Relaxed point defects in CsAcTe2 (Fd-3m)

Each is one defect in a periodic cell, named by the atoms that it adds and removes. Nearby atoms may have rearranged, and its site needn't be the most stable one. Unless it was free, the lattice is the bulk crystal's, which may come from another functional.

One Te vacancy (Ac16Cs16Te31, net moment 1 μB), relaxed in r2SCAN+rVV10:
63
Lattice="0 14.2495 0 -14.2495 0 0 -14.2495 14.2495 14.2495" pbc="T T T"
Cs -14.244 0.006 0.006
Cs -10.66 3.589 0.114
Te -3.75 0.218 0.218
Te -6.895 3.36 0.217
Te -10.889 7.355 0.217
Te -14.032 10.499 0.218
Te -3.674 3.371 3.371
Te -14.033 7.355 3.36
Te -10.879 10.575 3.371
Te -6.895 14.466 3.36
Ac -6.931 3.539 3.539
Cs -3.574 7.153 3.548
Ac -10.711 7.318 3.539
Cs -7.096 10.675 3.548
Cs -14.135 3.589 3.589
Ac -14.26 10.725 3.569
Ac -17.774 14.239 3.569
Cs -10.66 14.364 3.589
Te -7.397 6.853 3.734
Te -17.597 10.902 3.763
Te -14.418 14.081 3.785
Te -10.515 6.853 6.853
Te -14.462 10.896 6.921
Te -17.603 14.037 6.921
Te -7.397 17.984 6.853
Cs -14.278 7.129 7.129
Ac -7.14 7.109 7.109
Ac -17.822 10.677 7.124
Cs -21.37 14.221 7.129
Cs -10.702 10.675 7.153
Ac -14.257 14.242 7.153
Cs -17.824 17.797 7.153
Te -18.044 7.315 7.315
Te -21.184 10.455 7.315
Ac -10.711 17.788 7.318
Te -10.889 14.466 7.355
Te -14.033 17.61 7.355
Te -18.027 10.472 10.472
Te -14.032 14.467 10.499
Te -21.184 21.565 10.455
Te -10.879 17.62 10.575
Ac -21.375 10.677 10.677
Cs -14.263 10.695 10.695
Ac -24.93 14.239 10.725
Cs -17.804 14.236 10.695
Cs -21.346 17.797 10.675
Ac -14.26 17.818 10.725
Ac -17.822 21.373 10.677
Cs -10.702 21.403 10.675
Te -24.736 10.902 10.902
Te -21.578 14.037 10.896
Te -17.597 18.012 10.902
Te -14.462 21.17 10.896
Te -17.603 21.17 14.037
Te -21.578 25.145 14.037
Te -24.714 14.081 14.081
Te -14.418 18.035 14.081
Ac -21.346 14.242 14.242
Ac -17.774 17.818 14.239
Cs -21.37 21.378 14.221
Ac -14.257 21.403 14.242
Cs -17.804 24.944 14.236
Ac -24.93 24.975 14.239
